Relaxed structures from a DFT study of these cases:
- MoO2Cl2 adsorbed on a full inhibitor layer of 1,2,4-triazole (bound by triazole + OH* → C2H2N3* + H2O; 2.7 per nm²) on amorphous Al2O3 with 7.2 OH per nm²
- the reaction O-H* + MoO2Cl2 → O-MoO2Cl* + HCl at a full inhibitor layer of 1,2,4-triazole (bound by triazole + OH* → C2H2N3* + H2O; 2.7 per nm²) on amorphous Al2O3 with 7.2 OH per nm²
- MoO2Cl2 adsorbed on a full inhibitor layer of 1,2,4-triazole (bound by triazole + OH* → C2H2N3* + H2O; 2.7 per nm²), less one molecule per cell, on amorphous Al2O3 with 7.2 OH per nm²
- the reaction O-H* + MoO2Cl2 → O-MoO2Cl* + HCl at a full inhibitor layer of 1,2,4-triazole (bound by triazole + OH* → C2H2N3* + H2O; 2.7 per nm²), less one molecule per cell, on amorphous Al2O3 with 7.2 OH per nm²

They can include metastable forms and reference structures, such as a clean host or a free molecule. Learned potentials proposed many of the starting structures, and made any amorphous part.

A slab (Al36C6Cl2H17MoN9O60), relaxed in r2SCAN+rVV10 with the first 52 atoms held:
131
Lattice="10.3634 0 0 -0.0736 10.699 0 0 0 30" pbc="T T F"
H 0.559 4.656 6
H 9.607 0.713 6.199
H 5.632 10.403 6.731
O 0.467 5.129 6.829
O 9.748 10.666 6.761
H 9.216 6.821 7.071
O 5.081 10.394 7.52
H 5.85 3.325 7.611
H 1.074 0.032 7.696
O 8.667 6.339 7.703
O 9.895 2.857 7.856
O 7.309 9.059 7.923
O 7.394 1.112 8.008
O 5.21 2.731 8.013
O 2.407 3.369 8.13
Al 9.449 4.684 8.081
Al 1.776 5.05 8.104
O 2.843 6.349 8.106
Al 8.641 10.293 8.097
O 1.708 0.529 8.281
Al 1.059 2.227 8.485
Al 5.694 1.061 8.626
O 7.882 4.029 8.639
O 9.609 8.793 8.656
Al 8.473 2.212 8.85
Al 5.698 9.097 8.78
Al 8.071 7.672 8.858
O 3.776 9.044 9.201
Al 3.864 3.176 9.336
O 0.419 4.942 9.326
O 9.387 0.712 9.424
Al 3.141 7.388 9.432
O 4.031 1.361 9.509
O 6.329 7.542 9.528
Al 2.936 10.63 9.5
O 5.972 10.427 9.972
Al 6.879 4.149 10.114
O 0.801 2.328 10.245
O 5.134 4.168 10.174
Al 10.305 8.272 10.16
O 1.593 7.613 10.329
O 9.011 7.104 10.36
O 7.605 2.534 10.503
O 2.728 4.054 10.619
Al 0.226 0.58 10.739
O 4.096 6.629 10.674
Al 0.954 4.024 10.781
O 1.936 10.629 10.955
O 7.274 5.504 11.122
Al 5.875 6.843 11.183
O 9.971 9.604 11.252
Al 4.009 4.947 11.604
Al 5.891 10.131 11.645
Al 8.872 5.929 11.709
O 10.074 4.589 11.949
Al 8.016 1.828 12.103
Al 2.004 7.295 12.092
O 9.731 1.296 12.207
O 6.385 8.439 12.157
O 2.477 5.655 12.548
O 4.397 10.535 12.528
O 6.897 0.547 12.592
O 5.252 5.962 12.599
Al 2.553 10.445 12.701
O 4.542 3.569 12.761
O 0.318 7.55 12.769
Al 10.085 9.231 12.922
O 2.772 8.564 13.056
O 7.645 3.111 13.222
O 2.322 1.492 13.314
O 8.692 6.043 13.513
O 0.897 10.296 13.561
Al 0.396 1.297 13.712
Al 3.528 2.611 13.845
Al 6.033 3.355 13.804
Al 9.718 4.442 13.833
Al 7.059 8.473 13.821
Al 5.368 0.238 14.049
O 8.774 8.927 14.049
O 0.15 2.936 14.308
Al 2.341 5.311 14.288
Al 5.2 6.108 14.292
O 5.098 1.906 14.507
Al 10.102 7.038 14.475
O 0.655 5.533 14.554
O 3.547 6.582 14.779
O 6.517 7.152 14.804
O 6.538 9.893 14.767
O 2.891 3.812 14.915
O 6.081 4.718 14.936
Al 2.927 8.314 14.877
O 9.383 0.912 15.007
O 3.76 10.018 14.967
O 1.132 8.101 15.291
O 8.728 4.282 15.409
Al 7.651 5.719 15.386
Al 8.185 10.337 15.48
Al 9.327 2.626 15.695
O 9.024 6.869 15.896
H 3.696 10.308 15.893
H 2.032 3.248 16.041
H 0.89 8.325 16.198
H 8.829 7.732 16.359
N 7.31 0.9 16.681
N 7.817 2.152 16.839
H 4.532 6.244 16.837
N 3.566 8.144 16.827
O 8.709 9.23 16.752
N 1.614 2.842 16.95
N 0.295 2.598 17.137
O 6.972 5.954 17.261
C 4.412 7.224 17.26
H 5.54 0.016 17.394
C 6.173 0.884 17.367
C 6.95 2.798 17.62
N 3.669 9.221 17.676
H 8.542 9.473 17.665
H 7.094 3.824 17.904
N 5.908 2.043 17.98
C 2.249 2.574 18.09
H 3.321 2.678 18.197
N 5.107 7.654 18.328
C 0.219 2.19 18.407
C 4.581 8.889 18.561
H 9.642 1.917 18.86
Mo 6.976 6.603 18.883
N 1.401 2.158 19.03
Cl 9.162 6.073 19.304
H 4.891 9.527 19.371
Cl 7.397 8.693 19.848
O 6.181 5.524 19.874

A slab (Al36C6Cl2H17MoN9O60), relaxed in r2SCAN+rVV10 with the first 52 atoms held:
131
Lattice="10.3634 0 0 -0.0736 10.699 0 0 0 30" pbc="T T F"
H 0.559 4.656 6
H 9.607 0.713 6.199
H 5.632 10.403 6.731
O 0.467 5.129 6.829
O 9.748 10.666 6.761
H 9.216 6.821 7.071
O 5.081 10.394 7.52
H 5.85 3.325 7.611
H 1.074 0.032 7.696
O 8.667 6.339 7.703
O 9.895 2.857 7.856
O 7.309 9.059 7.923
O 7.394 1.112 8.008
O 5.21 2.731 8.013
O 2.407 3.369 8.13
Al 9.449 4.684 8.081
Al 1.776 5.05 8.104
O 2.843 6.349 8.106
Al 8.641 10.293 8.097
O 1.708 0.529 8.281
Al 1.059 2.227 8.485
Al 5.694 1.061 8.626
O 7.882 4.029 8.639
O 9.609 8.793 8.656
Al 8.473 2.212 8.85
Al 5.698 9.097 8.78
Al 8.071 7.672 8.858
O 3.776 9.044 9.201
Al 3.864 3.176 9.336
O 0.419 4.942 9.326
O 9.387 0.712 9.424
Al 3.141 7.388 9.432
O 4.031 1.361 9.509
O 6.329 7.542 9.528
Al 2.936 10.63 9.5
O 5.972 10.427 9.972
Al 6.879 4.149 10.114
O 0.801 2.328 10.245
O 5.134 4.168 10.174
Al 10.305 8.272 10.16
O 1.593 7.613 10.329
O 9.011 7.104 10.36
O 7.605 2.534 10.503
O 2.728 4.054 10.619
Al 0.226 0.58 10.739
O 4.096 6.629 10.674
Al 0.954 4.024 10.781
O 1.936 10.629 10.955
O 7.274 5.504 11.122
Al 5.875 6.843 11.183
O 9.971 9.604 11.252
Al 4.009 4.947 11.604
Al 5.891 10.13 11.645
Al 8.873 5.932 11.71
O 10.073 4.591 11.95
Al 8.016 1.826 12.103
Al 2.002 7.293 12.092
O 9.732 1.3 12.203
O 6.386 8.438 12.156
O 2.475 5.652 12.545
O 4.398 10.531 12.536
O 6.899 0.544 12.59
O 5.25 5.963 12.602
Al 2.553 10.444 12.699
O 4.539 3.569 12.764
O 0.314 7.541 12.76
Al 10.091 9.224 12.92
O 2.765 8.565 13.058
O 7.642 3.108 13.223
O 2.325 1.49 13.317
O 8.684 6.043 13.515
O 0.897 10.298 13.556
Al 0.396 1.298 13.707
Al 6.032 3.355 13.805
Al 9.72 4.446 13.832
Al 7.063 8.47 13.819
Al 3.529 2.61 13.852
O 8.784 8.905 14.046
Al 5.37 0.23 14.058
O 0.147 2.937 14.302
Al 2.336 5.308 14.284
Al 5.193 6.112 14.297
O 5.101 1.903 14.51
Al 10.092 7.044 14.478
O 0.652 5.54 14.553
O 3.536 6.584 14.774
O 6.513 7.154 14.807
O 6.556 9.893 14.766
O 2.887 3.812 14.92
O 6.08 4.721 14.936
Al 2.915 8.316 14.883
O 9.38 0.909 14.99
O 3.783 9.999 14.984
O 1.112 8.113 15.28
O 8.724 4.284 15.404
Al 7.652 5.723 15.368
Al 8.204 10.326 15.485
Al 9.306 2.621 15.674
O 9.017 6.86 15.903
H 3.758 10.258 15.923
H 2.004 3.233 16.046
H 0.836 8.419 16.154
H 8.828 7.732 16.355
N 7.323 0.866 16.7
O 8.799 9.237 16.735
N 7.775 2.145 16.781
N 3.513 8.124 16.841
N 1.584 2.822 16.947
H 4.26 6.126 16.9
N 0.262 2.586 17.128
O 6.959 5.956 17.275
C 4.238 7.118 17.313
C 6.185 0.843 17.384
C 6.875 2.8 17.514
H 5.512 10.653 17.458
H 8.52 9.375 17.642
H 6.975 3.848 17.72
N 3.737 9.203 17.66
N 5.866 2.027 17.921
C 2.214 2.541 18.088
H 3.287 2.633 18.198
C 0.18 2.166 18.393
N 4.964 7.495 18.372
C 4.599 8.789 18.562
H 9.599 1.896 18.839
Mo 6.865 6.481 18.928
N 1.359 2.122 19.02
O 7.442 8.046 19.158
H 4.992 9.409 19.353
Cl 8.632 5.279 19.74
Cl 5.455 5.467 20.432

A slab (Al36C6Cl2H17MoN9O60), relaxed in r2SCAN+rVV10 with the first 52 atoms held:
131
Lattice="10.3634 0 0 -0.0736 10.699 0 0 0 30" pbc="T T F"
H 0.559 4.656 6
H 9.607 0.713 6.199
H 5.632 10.403 6.731
O 0.467 5.129 6.829
O 9.748 10.666 6.761
H 9.216 6.821 7.071
O 5.081 10.394 7.52
H 5.85 3.325 7.611
H 1.074 0.032 7.696
O 8.667 6.339 7.703
O 9.895 2.857 7.856
O 7.309 9.059 7.923
O 7.394 1.112 8.008
O 5.21 2.731 8.013
O 2.407 3.369 8.13
Al 9.449 4.684 8.081
Al 1.776 5.05 8.104
O 2.843 6.349 8.106
Al 8.641 10.293 8.097
O 1.708 0.529 8.281
Al 1.059 2.227 8.485
Al 5.694 1.061 8.626
O 7.882 4.029 8.639
O 9.609 8.793 8.656
Al 8.473 2.212 8.85
Al 5.698 9.097 8.78
Al 8.071 7.672 8.858
O 3.776 9.044 9.201
Al 3.864 3.176 9.336
O 0.419 4.942 9.326
O 9.387 0.712 9.424
Al 3.141 7.388 9.432
O 4.031 1.361 9.509
O 6.329 7.542 9.528
Al 2.936 10.63 9.5
O 5.972 10.427 9.972
Al 6.879 4.149 10.114
O 0.801 2.328 10.245
O 5.134 4.168 10.174
Al 10.305 8.272 10.16
O 1.593 7.613 10.329
O 9.011 7.104 10.36
O 7.605 2.534 10.503
O 2.728 4.054 10.619
Al 0.226 0.58 10.739
O 4.096 6.629 10.674
Al 0.954 4.024 10.781
O 1.936 10.629 10.955
O 7.274 5.504 11.122
Al 5.875 6.843 11.183
O 9.971 9.604 11.252
Al 4.009 4.947 11.604
Al 5.891 10.131 11.644
Al 8.873 5.929 11.707
O 10.073 4.589 11.948
Al 8.016 1.829 12.103
Al 2.004 7.294 12.093
O 9.73 1.297 12.206
O 6.385 8.439 12.156
O 2.477 5.654 12.549
O 4.397 10.535 12.531
O 6.897 0.548 12.593
O 5.253 5.961 12.599
Al 2.553 10.446 12.702
O 4.54 3.57 12.764
O 0.319 7.551 12.767
Al 10.087 9.231 12.922
O 2.771 8.565 13.056
O 7.644 3.112 13.224
O 2.321 1.493 13.315
O 8.693 6.047 13.51
O 0.897 10.298 13.561
Al 0.394 1.299 13.71
Al 3.527 2.612 13.849
Al 6.032 3.356 13.807
Al 9.715 4.446 13.832
Al 7.06 8.471 13.819
O 8.776 8.923 14.049
Al 5.369 0.237 14.051
O 0.143 2.938 14.306
Al 2.34 5.31 14.289
Al 5.197 6.11 14.292
O 5.098 1.906 14.51
Al 10.099 7.039 14.473
O 0.653 5.535 14.553
O 3.545 6.583 14.779
O 6.516 7.152 14.805
O 6.54 9.891 14.766
O 2.886 3.811 14.919
O 6.077 4.72 14.94
Al 2.923 8.315 14.879
O 9.378 0.911 15.001
O 3.761 10.017 14.97
O 1.128 8.103 15.289
O 8.723 4.286 15.409
Al 7.646 5.721 15.39
Al 8.189 10.332 15.479
Al 9.312 2.626 15.685
O 9.021 6.867 15.896
H 3.694 10.312 15.894
H 2.018 3.236 16.045
H 0.882 8.337 16.193
H 8.831 7.729 16.362
N 7.314 0.887 16.686
N 7.791 2.153 16.815
H 4.543 6.254 16.83
N 3.556 8.143 16.83
O 8.722 9.228 16.752
N 1.6 2.813 16.945
N 0.279 2.576 17.13
O 6.97 5.966 17.268
C 4.411 7.23 17.259
C 6.179 0.859 17.374
H 5.494 10.674 17.422
C 6.908 2.797 17.581
N 3.642 9.215 17.688
H 8.561 9.478 17.665
H 7.025 3.833 17.839
N 5.886 2.025 17.96
C 2.236 2.504 18.074
H 3.31 2.595 18.181
N 5.098 7.66 18.332
C 0.204 2.127 18.385
C 4.553 8.886 18.574
H 9.626 1.848 18.832
Mo 6.978 6.626 18.885
N 1.388 2.067 19.003
Cl 9.171 6.13 19.296
H 4.853 9.521 19.39
Cl 7.378 8.726 19.841
O 6.202 5.543 19.885

A slab (Al36C6Cl2H17MoN9O60), relaxed in r2SCAN+rVV10 with the first 52 atoms held:
131
Lattice="10.3634 0 0 -0.0736 10.699 0 0 0 30" pbc="T T F"
H 0.559 4.656 6
H 9.607 0.713 6.199
H 5.632 10.403 6.731
O 0.467 5.129 6.829
O 9.748 10.666 6.761
H 9.216 6.821 7.071
O 5.081 10.394 7.52
H 5.85 3.325 7.611
H 1.074 0.032 7.696
O 8.667 6.339 7.703
O 9.895 2.857 7.856
O 7.309 9.059 7.923
O 7.394 1.112 8.008
O 5.21 2.731 8.013
O 2.407 3.369 8.13
Al 9.449 4.684 8.081
Al 1.776 5.05 8.104
O 2.843 6.349 8.106
Al 8.641 10.293 8.097
O 1.708 0.529 8.281
Al 1.059 2.227 8.485
Al 5.694 1.061 8.626
O 7.882 4.029 8.639
O 9.609 8.793 8.656
Al 8.473 2.212 8.85
Al 5.698 9.097 8.78
Al 8.071 7.672 8.858
O 3.776 9.044 9.201
Al 3.864 3.176 9.336
O 0.419 4.942 9.326
O 9.387 0.712 9.424
Al 3.141 7.388 9.432
O 4.031 1.361 9.509
O 6.329 7.542 9.528
Al 2.936 10.63 9.5
O 5.972 10.427 9.972
Al 6.879 4.149 10.114
O 0.801 2.328 10.245
O 5.134 4.168 10.174
Al 10.305 8.272 10.16
O 1.593 7.613 10.329
O 9.011 7.104 10.36
O 7.605 2.534 10.503
O 2.728 4.054 10.619
Al 0.226 0.58 10.739
O 4.096 6.629 10.674
Al 0.954 4.024 10.781
O 1.936 10.629 10.955
O 7.274 5.504 11.122
Al 5.875 6.843 11.183
O 9.971 9.604 11.252
Al 4.009 4.947 11.604
Al 5.906 10.136 11.641
Al 8.877 5.925 11.704
O 10.082 4.587 11.96
Al 8.027 1.824 12.098
Al 2.008 7.289 12.09
O 6.387 8.436 12.142
O 9.743 1.298 12.205
O 4.409 10.538 12.497
O 6.929 0.537 12.579
O 2.469 5.657 12.58
O 5.233 5.975 12.619
O 4.536 3.558 12.739
O 0.311 7.521 12.737
Al 2.571 10.44 12.718
Al 10.1 9.217 12.904
O 2.759 8.56 13.055
O 7.654 3.115 13.214
O 2.306 1.494 13.298
O 8.674 5.999 13.52
O 0.893 10.277 13.585
Al 0.404 1.285 13.702
Al 3.512 2.619 13.834
Al 6.023 3.335 13.771
Al 9.711 4.408 13.831
Al 7.064 8.456 13.794
O 8.804 8.784 13.998
Al 5.321 0.219 14.063
O 0.141 2.909 14.323
Al 2.329 5.345 14.326
Al 5.164 6.113 14.328
Al 10 7.087 14.428
O 5.095 1.905 14.486
O 0.608 5.556 14.617
O 6.562 9.887 14.742
O 6.526 7.133 14.781
O 2.86 3.819 14.896
O 6.066 4.693 14.905
O 3.532 6.61 14.855
Al 2.909 8.364 14.894
O 3.721 10.108 14.866
O 9.322 0.884 14.976
Al 7.619 5.62 15.317
O 1.064 8.071 15.303
O 8.743 4.246 15.416
Al 8.106 10.393 15.544
Al 9.295 2.576 15.696
H 3.535 10.396 15.802
O 8.933 6.906 15.89
H 2.002 3.107 16.029
H 1.115 7.721 16.21
H 0.587 5.423 16.372
H 9.859 9.125 16.42
O 8.957 9.304 16.729
N 7.282 0.858 16.791
N 7.746 2.144 16.817
N 3.293 8.476 16.8
N 1.614 2.602 16.883
N 0.289 2.399 17.095
O 7.132 5.999 17.196
Mo 7.93 7.553 17.421
O 6.619 8.604 17.434
N 3.087 9.713 17.371
C 6.159 0.857 17.508
C 6.865 2.826 17.554
Cl 0.93 5.67 17.63
H 3.88 6.61 17.625
H 6.966 3.882 17.745
H 5.495 10.665 17.654
C 3.652 7.652 17.793
N 5.865 2.062 18.005
C 2.27 2.239 17.983
H 3.346 2.321 18.073
C 0.237 1.894 18.331
C 3.331 9.519 18.663
H 9.665 1.608 18.787
N 1.434 1.779 18.912
N 3.689 8.258 18.975
H 3.237 10.316 19.386
Cl 8.843 7.565 19.461

A slab (Al36C6ClH16MoN9O60), relaxed in r2SCAN+rVV10 with the first 52 atoms held:
129
Lattice="10.3634 0 0 -0.0736 10.699 0 0 0 30" pbc="T T F"
H 0.559 4.656 6
H 9.607 0.713 6.199
H 5.632 10.403 6.731
O 0.467 5.129 6.829
O 9.748 10.666 6.761
H 9.216 6.821 7.071
O 5.081 10.394 7.52
H 5.85 3.325 7.611
H 1.074 0.032 7.696
O 8.667 6.339 7.703
O 9.895 2.857 7.856
O 7.309 9.059 7.923
O 7.394 1.112 8.008
O 5.21 2.731 8.013
O 2.407 3.369 8.13
Al 9.449 4.684 8.081
Al 1.776 5.05 8.104
O 2.843 6.349 8.106
Al 8.641 10.293 8.097
O 1.708 0.529 8.281
Al 1.059 2.227 8.485
Al 5.694 1.061 8.626
O 7.882 4.029 8.639
O 9.609 8.793 8.656
Al 8.473 2.212 8.85
Al 5.698 9.097 8.78
Al 8.071 7.672 8.858
O 3.776 9.044 9.201
Al 3.864 3.176 9.336
O 0.419 4.942 9.326
O 9.387 0.712 9.424
Al 3.141 7.388 9.432
O 4.031 1.361 9.509
O 6.329 7.542 9.528
Al 2.936 10.63 9.5
O 5.972 10.427 9.972
Al 6.879 4.149 10.114
O 0.801 2.328 10.245
O 5.134 4.168 10.174
Al 10.305 8.272 10.16
O 1.593 7.613 10.329
O 9.011 7.104 10.36
O 7.605 2.534 10.503
O 2.728 4.054 10.619
Al 0.226 0.58 10.739
O 4.096 6.629 10.674
Al 0.954 4.024 10.781
O 1.936 10.629 10.955
O 7.274 5.504 11.122
Al 5.875 6.843 11.183
O 9.971 9.604 11.252
Al 4.009 4.947 11.604
Al 5.899 10.131 11.64
Al 8.878 5.923 11.708
O 10.086 4.587 11.961
Al 8.02 1.818 12.099
Al 2.008 7.288 12.09
O 6.384 8.437 12.146
O 9.739 1.296 12.208
O 4.404 10.538 12.502
O 6.925 0.525 12.582
O 2.488 5.662 12.576
O 5.236 5.98 12.622
O 4.526 3.557 12.741
O 0.31 7.519 12.724
Al 2.566 10.442 12.709
Al 10.101 9.211 12.903
O 2.755 8.565 13.054
O 7.631 3.098 13.211
O 2.31 1.489 13.307
O 8.671 5.998 13.523
O 0.892 10.279 13.581
Al 0.403 1.284 13.706
Al 3.509 2.621 13.845
Al 6.013 3.335 13.77
Al 9.763 4.426 13.844
Al 7.074 8.466 13.795
O 8.81 8.776 13.994
Al 5.33 0.219 14.062
O 0.158 2.908 14.328
Al 2.333 5.354 14.324
Al 5.17 6.126 14.332
Al 10.017 7.075 14.427
O 5.089 1.903 14.491
O 0.629 5.571 14.576
O 6.538 7.145 14.79
O 6.572 9.895 14.754
O 2.871 3.832 14.906
O 6.068 4.701 14.895
O 3.537 6.622 14.863
Al 2.911 8.371 14.89
O 3.766 10.073 14.897
O 9.332 0.892 14.999
Al 7.636 5.617 15.278
O 1.055 8.088 15.282
O 8.747 4.245 15.394
Al 8.096 10.417 15.561
Al 9.301 2.593 15.698
H 3.614 10.352 15.845
O 8.963 6.891 15.899
H 1.994 3.226 16.051
H 1.096 7.786 16.2
H 9.819 9.114 16.379
O 8.93 9.3 16.721
N 7.277 0.878 16.804
N 7.745 2.163 16.827
N 3.191 8.468 16.829
N 1.598 2.767 16.934
N 0.282 2.489 17.122
O 7.117 5.984 17.172
Mo 7.936 7.519 17.411
N 3.144 9.718 17.391
C 6.148 0.883 17.513
C 6.859 2.85 17.552
O 6.637 8.579 17.565
H 6.96 3.907 17.738
H 3.277 6.526 17.691
H 5.481 10.692 17.659
C 3.219 7.594 17.846
N 5.855 2.091 18.002
C 2.261 2.385 18.024
H 3.335 2.493 18.121
C 0.242 1.942 18.341
C 3.15 9.495 18.7
H 9.68 1.603 18.78
N 1.438 1.861 18.931
N 3.194 8.19 19.035
Cl 9.067 7.379 19.339
H 3.111 10.301 19.418

A slab (Al36C6Cl2H17MoN9O60), relaxed in r2SCAN+rVV10 with the first 52 atoms held:
131
Lattice="10.3634 0 0 -0.0736 10.699 0 0 0 30" pbc="T T F"
H 0.559 4.656 6
H 9.607 0.713 6.199
H 5.632 10.403 6.731
O 0.467 5.129 6.829
O 9.748 10.666 6.761
H 9.216 6.821 7.071
O 5.081 10.394 7.52
H 5.85 3.325 7.611
H 1.074 0.032 7.696
O 8.667 6.339 7.703
O 9.895 2.857 7.856
O 7.309 9.059 7.923
O 7.394 1.112 8.008
O 5.21 2.731 8.013
O 2.407 3.369 8.13
Al 9.449 4.684 8.081
Al 1.776 5.05 8.104
O 2.843 6.349 8.106
Al 8.641 10.293 8.097
O 1.708 0.529 8.281
Al 1.059 2.227 8.485
Al 5.694 1.061 8.626
O 7.882 4.029 8.639
O 9.609 8.793 8.656
Al 8.473 2.212 8.85
Al 5.698 9.097 8.78
Al 8.071 7.672 8.858
O 3.776 9.044 9.201
Al 3.864 3.176 9.336
O 0.419 4.942 9.326
O 9.387 0.712 9.424
Al 3.141 7.388 9.432
O 4.031 1.361 9.509
O 6.329 7.542 9.528
Al 2.936 10.63 9.5
O 5.972 10.427 9.972
Al 6.879 4.149 10.114
O 0.801 2.328 10.245
O 5.134 4.168 10.174
Al 10.305 8.272 10.16
O 1.593 7.613 10.329
O 9.011 7.104 10.36
O 7.605 2.534 10.503
O 2.728 4.054 10.619
Al 0.226 0.58 10.739
O 4.096 6.629 10.674
Al 0.954 4.024 10.781
O 1.936 10.629 10.955
O 7.274 5.504 11.122
Al 5.875 6.843 11.183
O 9.971 9.604 11.252
Al 4.009 4.947 11.604
Al 8.879 5.921 11.687
Al 5.899 10.137 11.65
O 10.066 4.565 11.934
Al 8.017 1.814 12.09
Al 1.995 7.281 12.092
O 9.74 1.309 12.21
O 6.368 8.435 12.156
O 4.398 10.544 12.525
O 6.955 0.512 12.566
O 2.492 5.649 12.583
O 5.249 5.961 12.61
O 0.299 7.522 12.731
Al 2.549 10.413 12.717
O 4.494 3.604 12.82
Al 10.076 9.207 12.913
O 2.764 8.539 13.064
O 7.611 3.114 13.175
O 2.298 1.472 13.293
O 8.658 5.999 13.477
O 0.88 10.271 13.573
Al 0.367 1.264 13.726
Al 3.528 2.538 13.803
Al 6.028 3.334 13.812
Al 9.758 4.373 13.792
Al 7.056 8.49 13.816
O 8.785 8.825 14.021
Al 5.273 0.183 14.118
O 0.213 2.902 14.348
Al 2.307 5.394 14.335
Al 5.19 6.122 14.314
O 5.08 1.894 14.496
O 0.609 5.535 14.458
Al 10.056 7.059 14.465
O 3.556 6.562 14.844
O 6.535 7.138 14.779
O 6.528 9.903 14.765
O 2.813 3.766 14.916
O 6.103 4.719 14.926
Al 2.915 8.328 14.908
O 3.691 10.088 14.914
O 9.344 0.914 15.022
Al 7.716 5.674 15.081
O 8.744 4.231 15.318
O 1.1 8.039 15.275
H 2.128 3.464 15.534
Al 8.109 10.391 15.564
Al 9.354 2.62 15.769
O 8.939 6.795 15.872
H 3.566 10.301 15.895
H 0.954 8.071 16.237
H 8.72 7.66 16.329
O 8.65 9.186 16.705
H 0.683 0.289 16.755
N 7.288 0.932 16.762
N 7.763 2.208 16.83
N 3.403 8.348 16.781
O 1.471 5.212 16.972
N 0.317 2.334 17.221
C 0.833 1.108 17.443
N 3.315 9.571 17.391
C 6.192 0.909 17.523
H 3.878 6.416 17.532
H 5.597 0.017 17.649
C 6.918 2.863 17.63
H 8.605 9.356 17.647
C 3.753 7.469 17.732
H 7.061 3.9 17.884
O 9.219 4.984 18.036
N 5.925 2.091 18.082
N 0.689 3.073 18.321
Mo 0.478 5.305 18.36
N 1.501 1.015 18.588
Cl 0.436 7.609 18.613
C 3.611 9.331 18.663
N 3.904 8.042 18.921
C 1.391 2.246 19.091
H 3.6 10.114 19.405
H 1.825 2.565 20.023
Cl 1.267 5.05 20.501

A slab (Al36C4Cl2H16MoN6O61), relaxed in r2SCAN+rVV10 with the first 52 atoms held:
126
Lattice="10.3634 0 0 -0.0736 10.699 0 0 0 27.5" pbc="T T F"
H 0.559 4.656 6
H 9.607 0.713 6.199
H 5.632 10.403 6.731
O 0.467 5.129 6.829
O 9.748 10.666 6.761
H 9.216 6.821 7.071
O 5.081 10.394 7.52
H 5.85 3.325 7.611
H 1.074 0.032 7.696
O 8.667 6.339 7.703
O 9.895 2.857 7.856
O 7.309 9.059 7.923
O 7.394 1.112 8.008
O 5.21 2.731 8.013
O 2.407 3.369 8.13
Al 9.449 4.684 8.081
Al 1.776 5.05 8.104
O 2.843 6.349 8.106
Al 8.641 10.293 8.097
O 1.708 0.529 8.281
Al 1.059 2.227 8.485
Al 5.694 1.061 8.626
O 7.882 4.029 8.639
O 9.609 8.793 8.656
Al 8.473 2.212 8.85
Al 5.698 9.097 8.78
Al 8.071 7.672 8.858
O 3.776 9.044 9.201
Al 3.864 3.176 9.336
O 0.419 4.942 9.326
O 9.387 0.712 9.424
Al 3.141 7.388 9.432
O 4.031 1.361 9.509
O 6.329 7.542 9.528
Al 2.936 10.63 9.5
O 5.972 10.427 9.972
Al 6.879 4.149 10.114
O 0.801 2.328 10.245
O 5.134 4.168 10.174
Al 10.305 8.272 10.16
O 1.593 7.613 10.329
O 9.011 7.104 10.36
O 7.605 2.534 10.503
O 2.728 4.054 10.619
Al 0.226 0.58 10.739
O 4.096 6.629 10.674
Al 0.954 4.024 10.781
O 1.936 10.629 10.955
O 7.274 5.504 11.122
Al 5.875 6.843 11.183
O 9.971 9.604 11.252
Al 4.009 4.947 11.604
Al 5.875 10.115 11.633
Al 8.886 5.926 11.689
O 10.085 4.582 11.951
Al 7.996 1.817 12.101
Al 2.004 7.279 12.096
O 9.714 1.297 12.21
O 6.377 8.444 12.162
O 4.392 10.543 12.503
O 6.877 0.53 12.595
O 2.505 5.661 12.599
O 5.249 5.968 12.615
O 0.306 7.496 12.714
Al 2.554 10.45 12.699
O 4.515 3.566 12.758
Al 10.107 9.184 12.908
O 2.74 8.577 13.053
O 7.585 3.09 13.203
O 2.31 1.487 13.325
O 8.667 6.003 13.481
O 0.879 10.291 13.557
Al 0.376 1.275 13.712
Al 5.993 3.362 13.795
Al 9.804 4.433 13.82
Al 7.078 8.503 13.822
Al 3.494 2.631 13.859
Al 5.402 0.268 14.008
O 8.818 8.741 13.996
O 0.155 2.903 14.321
Al 5.159 6.154 14.317
Al 2.34 5.373 14.369
O 5.08 1.917 14.512
O 0.631 5.578 14.548
Al 10.03 7.087 14.478
O 3.546 6.662 14.846
O 6.518 7.165 14.781
O 6.585 9.932 14.784
O 2.873 3.839 14.928
O 6.085 4.748 14.915
Al 2.852 8.373 14.891
O 3.808 10.044 14.907
O 9.32 0.897 15.044
Al 7.69 5.691 15.055
O 1.038 8.139 15.23
O 8.719 4.264 15.319
Al 9.271 2.626 15.67
Al 8.102 10.411 15.661
H 3.676 10.397 15.796
O 8.908 6.778 15.904
H 1.95 3.307 16.087
H 0.809 8.35 16.156
H 8.668 7.637 16.346
N 7.698 2.247 16.789
O 3.143 8.465 16.766
O 8.58 9.17 16.776
N 7.272 0.955 16.85
N 1.518 2.918 16.986
H 4.08 8.466 16.997
N 0.203 2.63 17.14
O 2.111 5.966 17.283
C 6.835 2.945 17.529
H 9.17 9.308 17.52
C 6.187 0.964 17.623
H 6.925 4.01 17.67
H 5.645 0.061 17.866
O 0.857 8.324 17.985
N 5.877 2.185 18.069
C 2.124 2.717 18.154
H 3.184 2.879 18.293
Mo 2.191 7.304 18.305
C 0.104 2.256 18.419
H 9.526 1.956 18.852
N 1.265 2.291 19.079
Cl 4.309 7.807 19.232
Cl 1.573 6.41 20.304
